Relaxed surfaces of YGe3 (Cmcm)

Miller indices refer to the conventional cell with roughly a = 4.0 Å, b = 21.1 Å, c = 3.9 Å. A slab's termination, or an adsorbate's site, needn't be the most stable one. Unless it was free, the lattice is the bulk crystal's, which may come from another functional.

A (131) slab (24 Ge and 8 Y atoms), relaxed in r2SCAN:
32
Lattice="5.596 0 0 1.2712 11.3676 0 0 0 24.0269" pbc="T T F"
Ge 3.673 9.726 7.684
Ge 3.614 1.929 7.793
Ge 1.084 1.91 7.864
Y 5.003 6.999 8.195
Y 6.405 10.717 8.161
Ge 2.194 7.922 8.35
Ge 3.783 4.286 8.553
Ge 0.809 4.265 8.673
Ge 3.659 0.944 10.217
Ge 0.977 0.899 10.287
Ge 6.453 8.762 10.375
Y 2.317 5.887 10.627
Y 3.627 9.667 10.721
Ge 3.834 3.322 10.985
Ge 0.899 3.253 11.07
Ge 5.103 6.769 11.075
Ge 3.717 7.709 12.952
Ge 2.325 11.226 12.957
Ge 4.986 11.156 13.042
Y 5.193 4.811 13.306
Y 6.503 8.591 13.4
Ge 0.976 2.211 13.74
Ge 2.367 5.717 13.652
Ge 3.889 2.167 13.81
Ge 2.415 10.214 15.354
Ge 5.038 10.192 15.474
Ge 1.03 6.556 15.677
Y 3.817 7.479 15.832
Y 2.416 3.762 15.866
Ge 0.869 1.201 16.163
Ge 3.935 1.182 16.234
Ge 5.147 4.753 16.343

A (021) slab (18 Ge and 6 Y atoms), relaxed in r2SCAN:
24
Lattice="4.0168 0 0 2.0084 11.2607 0 0 0 25.2789" pbc="T T F"
Ge 4.017 2.91 7.805
Ge 4.017 9.272 7.765
Y 4.017 0.041 8.612
Ge 4.017 5.17 8.693
Y 2.008 7.434 9.167
Ge 2.008 2.1 9.411
Ge 2.008 4.446 10.2
Ge 4.017 9.674 10.193
Ge 4.017 1.473 11.337
Ge 4.017 7.504 11.428
Ge 4.017 3.739 12.262
Y 2.008 9.914 12.361
Y 2.008 5.867 12.918
Ge 2.008 0.781 13.017
Ge 2.008 3.047 13.942
Ge 4.017 8.277 13.851
Ge 4.017 0.075 15.079
Ge 4.017 6.106 15.086
Ge 4.017 2.42 15.868
Y 2.008 8.347 16.112
Ge 4.017 10.611 16.586
Y 2.008 4.48 16.667
Ge 2.008 1.61 17.474
Ge 4.017 6.509 17.513

A (041) slab (24 Ge and 8 Y atoms), relaxed in r2SCAN:
32
Lattice="4.0168 0 0 2.0084 13.1281 0 0 0 27.916" pbc="T T F"
Ge 4.017 7.656 8.042
Ge 2.009 1.793 8.856
Y 2.009 5.649 8.981
Ge 4.018 3.39 9.18
Ge 2.009 12.335 9.265
Y 2.009 9.396 9.436
Ge 4.017 7.463 10.519
Ge 4.017 11.257 10.738
Ge 4.016 1.148 10.809
Ge 4.017 5.055 11.168
Y 2.008 3.021 12.062
Ge 2.009 10.051 12.418
Ge 4.017 13.08 12.424
Y 2.009 7.064 12.644
Ge 4.017 5.101 13.689
Ge 2.008 12.025 13.895
Ge 4.017 8.858 14.021
Ge 4.017 2.653 14.227
Y 2.008 0.691 15.272
Ge 2.008 7.803 15.492
Ge 4.016 10.832 15.498
Y 2.008 4.734 15.854
Ge 4.017 2.7 16.748
Ge 4.018 6.607 17.107
Ge 2.008 9.625 17.178
Ge 4.016 0.291 17.397
Y 4.016 11.487 18.48
Ge 4.015 4.365 18.736
Ge 4.016 8.548 18.651
Y 2.008 2.105 18.935
Ge 2.008 5.962 19.06
Ge 4.016 0.099 19.874

A (130) slab (18 Ge and 6 Y atoms), relaxed in r2SCAN:
24
Lattice="3.8962 0 0 0 12.1625 0 0 0 25.2702" pbc="T T F"
Ge 0.974 11.712 7.853
Y 0.974 2.362 8.455
Ge 0.974 5.527 8.537
Ge 0.974 9.599 9.103
Ge 2.922 0.435 9.462
Ge 2.922 4.279 9.462
Y 2.922 7.43 9.952
Ge 2.922 10.421 10.633
Ge 0.974 1.468 11.222
Y 0.974 4.45 11.734
Ge 0.974 7.658 12.211
Ge 0.974 11.497 12.443
Ge 2.922 2.432 12.827
Ge 2.922 6.271 13.06
Y 2.922 9.479 13.537
Ge 2.922 0.298 14.048
Ge 0.974 3.508 14.637
Y 0.974 6.499 15.318
Ge 0.974 1.331 15.809
Ge 0.974 9.65 15.808
Ge 2.922 4.33 16.167
Ge 2.922 8.402 16.733
Y 2.922 11.567 16.815
Ge 2.922 2.217 17.417

A (150) slab (24 Ge and 8 Y atoms), relaxed in r2SCAN:
32
Lattice="3.8962 0 0 0 14.5761 0 0 0 26.7291" pbc="T T F"
Ge 0.974 12.818 8.197
Ge 2.922 4.101 8.739
Ge 0.974 6.829 8.9
Y 0.974 9.71 8.939
Ge 0.974 2.534 9.15
Y 2.922 0.292 9.321
Ge 2.922 11.808 9.406
Ge 2.922 8.018 10.314
Ge 0.974 5.062 10.62
Ge 0.974 1.151 11.442
Y 0.974 12.515 11.584
Ge 0.974 9.532 11.814
Y 2.922 3.32 12.067
Ge 2.922 6.383 12.174
Ge 2.922 14.526 12.511
Ge 2.922 10.905 13.24
Ge 0.974 7.727 13.489
Ge 0.974 4.105 14.218
Ge 0.974 12.248 14.555
Y 0.974 0.735 14.662
Ge 2.922 9.099 14.915
Y 2.922 6.116 15.145
Ge 2.922 2.904 15.287
Ge 2.922 13.569 16.109
Ge 0.974 10.613 16.416
Ge 0.974 6.823 17.323
Y 0.974 3.763 17.408
Ge 2.922 1.521 17.579
Y 2.922 8.921 17.79
Ge 2.922 11.802 17.83
Ge 0.974 14.53 17.99
Ge 2.922 5.813 18.532

A (111) slab (24 Ge and 8 Y atoms), relaxed in r2SCAN:
32
Lattice="5.596 0 0 -1.4416 10.6573 0 0 0 25.4685" pbc="T T F"
Ge 2.305 9.386 7.711
Y -0.521 8.378 7.78
Ge 3.62 3.39 8.55
Ge 1.049 3.381 8.605
Ge 0.839 5.86 8.843
Ge 3.769 5.869 8.756
Ge 2.294 0.003 9.199
Y 5.089 0.932 9.46
Y 2.313 7.929 10.394
Ge -0.467 8.908 10.591
Ge 3.683 3.034 11.138
Ge 0.976 2.981 11.201
Ge 0.904 5.461 11.432
Ge 3.809 5.517 11.361
Ge 3.72 10.266 12.134
Y 2.378 0.57 12.214
Y -0.425 7.519 13.254
Ge 2.387 8.48 13.335
Ge 1.049 2.627 14.037
Ge 3.74 2.572 14.107
Ge 0.977 5.108 14.268
Ge 3.866 5.055 14.33
Ge 0.979 9.838 14.878
Y 5.236 0.159 15.075
Y 2.46 7.157 16.008
Ge -0.341 8.086 16.27
Ge 1.114 2.229 16.626
Ge 3.78 2.219 16.713
Ge 0.904 4.708 16.863
Ge 3.929 4.698 16.919
Y 1.032 10.368 17.688
Ge 3.802 9.36 17.758

A (101) slab (48 Ge and 16 Y atoms), relaxed in r2SCAN:
64
Lattice="5.596 0 0 0 21.1304 0 0 0 25.0884" pbc="T T F"
Ge 3.576 14.532 7.503
Ge 0.778 17.164 7.503
Ge 0.712 0.702 7.585
Ge 3.51 9.863 7.585
Y 3.554 1.64 7.763
Y 0.756 8.925 7.763
Ge 0.47 14.705 7.88
Ge 3.268 16.991 7.88
Ge 4.945 11.359 8.874
Ge 2.147 20.337 8.874
Ge 4.829 4.065 8.957
Ge 2.031 6.501 8.957
Y 2.15 12.33 8.99
Y 4.948 19.365 8.99
Ge 2.272 4.036 9.295
Ge 5.07 6.53 9.295
Ge 3.788 14.637 10.061
Ge 0.99 17.059 10.061
Y 0.676 1.773 10.427
Y 3.474 8.792 10.427
Ge 3.454 0.753 10.485
Ge 0.656 9.812 10.485
Ge 0.805 14.58 10.528
Ge 3.603 17.116 10.528
Ge 4.554 3.998 11.521
Ge 1.756 6.567 11.521
Ge 2.071 11.371 11.817
Y 4.865 12.34 11.785
Y 2.067 19.356 11.785
Ge 4.869 20.324 11.817
Ge 1.91 4.1 11.924
Ge 4.708 6.465 11.924
Ge 0.717 14.666 13.164
Ge 3.515 17.03 13.164
Ge 0.556 0.806 13.272
Y 3.358 1.774 13.304
Y 0.56 8.791 13.304
Ge 3.354 9.759 13.272
Ge 3.67 14.563 13.568
Ge 0.872 17.132 13.568
Ge 1.823 4.014 14.56
Ge 4.621 6.551 14.56
Ge 4.769 11.319 14.604
Ge 1.971 20.377 14.604
Y 1.952 12.338 14.662
Y 4.75 19.358 14.662
Ge 4.436 4.072 15.028
Ge 1.638 6.493 15.028
Ge 0.356 14.601 15.793
Ge 3.154 17.095 15.793
Y 0.478 1.765 16.099
Y 3.276 8.8 16.099
Ge 3.395 14.63 16.132
Ge 0.597 17.066 16.132
Ge 3.279 0.794 16.215
Ge 0.481 9.771 16.215
Ge 2.158 4.14 17.208
Ge 4.956 6.426 17.208
Y 4.67 12.206 17.326
Y 1.872 19.49 17.326
Ge 1.916 11.267 17.503
Ge 4.714 20.428 17.503
Ge 4.648 3.966 17.585
Ge 1.85 6.599 17.585

A (010) slab (36 Ge and 12 Y atoms), relaxed in r2SCAN:
48
Lattice="4.0168 0 0 0 11.6887 0 0 0 34.0027" pbc="T T F"
Ge 0.872 6.918 6.533
Ge 0.006 4.524 7.118
Ge 2.05 10.395 7.257
Ge 0.045 8.926 7.745
Ge 2.07 0.887 8.437
Ge 2.047 5.305 8.427
Y 0.061 2.787 9.792
Y 0.055 6.773 9.957
Y 0.057 10.649 10.012
Ge 2.074 4.734 10.946
Ge 2.055 8.664 10.902
Ge 2.068 0.873 11.007
Ge 2.033 2.808 12.546
Ge 2.041 6.713 12.492
Ge 2.048 10.573 12.532
Y 0.041 0.837 13.484
Y 0.046 4.759 13.463
Y 0.041 8.634 13.496
Ge 2.049 0.848 15.728
Ge 0.032 2.795 15.748
Ge 2.054 4.765 15.717
Ge 2.051 8.653 15.722
Ge 0.036 6.684 15.753
Ge 0.035 10.592 15.764
Ge 2.043 0.854 18.201
Ge 0.045 2.816 18.223
Ge 2.043 4.738 18.184
Ge 0.043 6.709 18.217
Ge 2.044 8.638 18.185
Ge 0.039 10.595 18.23
Y 2.049 6.684 20.45
Y 2.054 2.815 20.481
Y 2.047 10.579 20.462
Ge 0.023 0.863 21.402
Ge 0.038 8.623 21.415
Ge 0.032 4.767 21.454
Ge 0.056 10.615 22.939
Ge 0.063 2.788 22.999
Ge 0.045 6.717 23.046
Y 2.064 8.704 23.934
Y 2.062 4.828 23.988
Y 2.067 0.844 24.157
Ge 0.039 3.36 25.518
Ge 0.061 10.632 25.508
Ge 2.05 6.981 26.202
Ge 0.039 8.451 26.688
Ge 2.015 2.582 26.827
Ge 2.885 4.974 27.414

A (170) slab (90 Ge and 30 Y atoms), relaxed in r2SCAN:
120
Lattice="11.6887 0 0 0 17.5861 0 0 0 28.1716" pbc="T T F"
Ge 0.974 0.398 8.498
Ge 4.87 0.397 8.497
Ge 8.766 0.397 8.497
Ge 0.974 4.888 9.155
Ge 4.869 4.887 9.156
Ge 8.768 4.887 9.156
Ge 0.974 7.302 9.23
Ge 4.871 7.304 9.22
Ge 8.766 7.304 9.22
Y 2.922 2.578 9.285
Y 6.818 2.579 9.284
Y 10.714 2.578 9.285
Ge 2.922 10.553 9.587
Ge 6.818 10.553 9.589
Ge 10.715 10.553 9.587
Y 0.974 15.008 9.611
Y 4.871 15.008 9.612
Y 8.766 15.008 9.612
Ge 0.974 12.032 9.739
Ge 4.87 12.033 9.739
Ge 8.767 12.033 9.739
Ge 2.922 17.161 9.833
Ge 6.818 17.161 9.834
Ge 10.715 17.161 9.833
Ge 2.925 8.317 10.461
Ge 6.818 8.317 10.461
Ge 10.712 8.317 10.461
Ge 0.974 3.509 11.325
Ge 4.871 3.508 11.325
Ge 8.766 3.508 11.325
Ge 2.922 13.911 11.449
Ge 6.818 13.912 11.45
Ge 10.715 13.911 11.449
Y 2.923 5.723 11.553
Y 6.818 5.724 11.552
Y 10.714 5.723 11.553
Y 0.974 0.543 11.933
Y 4.87 0.544 11.933
Y 8.766 0.544 11.933
Ge 0.974 10.872 12.032
Ge 4.87 10.872 12.032
Ge 8.767 10.872 12.032
Ge 0.974 15.246 12.492
Ge 4.87 15.246 12.492
Ge 8.767 15.246 12.492
Ge 2.922 2.659 12.65
Ge 10.715 2.659 12.65
Ge 6.818 2.659 12.651
Ge 2.922 12.192 13.196
Ge 6.818 12.193 13.196
Ge 10.715 12.192 13.196
Ge 0.974 6.906 13.388
Ge 4.87 6.906 13.388
Ge 8.767 6.906 13.388
Y 2.922 9.139 13.601
Y 6.818 9.139 13.6
Y 10.715 9.139 13.601
Ge 2.923 16.848 13.745
Ge 6.818 16.846 13.744
Ge 10.714 16.848 13.745
Ge 0.974 13.734 14.428
Ge 4.87 13.732 14.426
Ge 8.767 13.732 14.426
Y 0.974 3.856 14.571
Y 4.87 3.856 14.571
Y 8.767 3.856 14.571
Ge 2.922 6.088 14.784
Ge 6.818 6.088 14.783
Ge 10.715 6.088 14.784
Ge 0.974 0.802 14.975
Ge 4.871 0.802 14.975
Ge 8.766 0.802 14.975
Ge 0.974 10.335 15.521
Ge 4.87 10.335 15.522
Ge 8.767 10.335 15.522
Ge 2.923 15.334 15.679
Ge 6.818 15.335 15.68
Ge 10.714 15.334 15.679
Ge 2.922 2.122 16.14
Ge 6.818 2.122 16.139
Ge 10.714 2.122 16.14
Y 2.922 12.451 16.239
Y 6.818 12.451 16.238
Y 10.715 12.451 16.239
Y 0.974 7.271 16.62
Y 4.87 7.271 16.618
Y 8.767 7.271 16.618
Ge 0.974 16.668 16.722
Ge 4.871 16.669 16.723
Ge 8.766 16.669 16.723
Ge 2.922 9.486 16.847
Ge 6.818 9.486 16.846
Ge 10.715 9.486 16.847
Ge 0.974 4.678 17.711
Ge 4.868 4.677 17.711
Ge 8.769 4.677 17.711
Ge 0.974 13.419 18.338
Ge 4.87 13.42 18.339
Ge 8.767 13.42 18.339
Ge 2.922 0.962 18.433
Ge 6.818 0.962 18.432
Ge 10.714 0.962 18.433
Ge 0.974 2.442 18.583
Ge 4.87 2.442 18.584
Ge 8.767 2.442 18.584
Y 2.922 15.572 18.56
Y 6.818 15.572 18.561
Y 10.715 15.572 18.56
Ge 6.818 5.692 18.942
Y 0.974 10.415 18.888
Y 4.87 10.416 18.886
Y 8.767 10.416 18.886
Ge 2.921 5.69 18.952
Ge 10.715 5.69 18.952
Ge 2.924 8.107 19.015
Ge 6.818 8.106 19.017
Ge 10.713 8.107 19.015
Ge 2.922 12.597 19.674
Ge 6.818 12.596 19.674
Ge 10.715 12.597 19.674
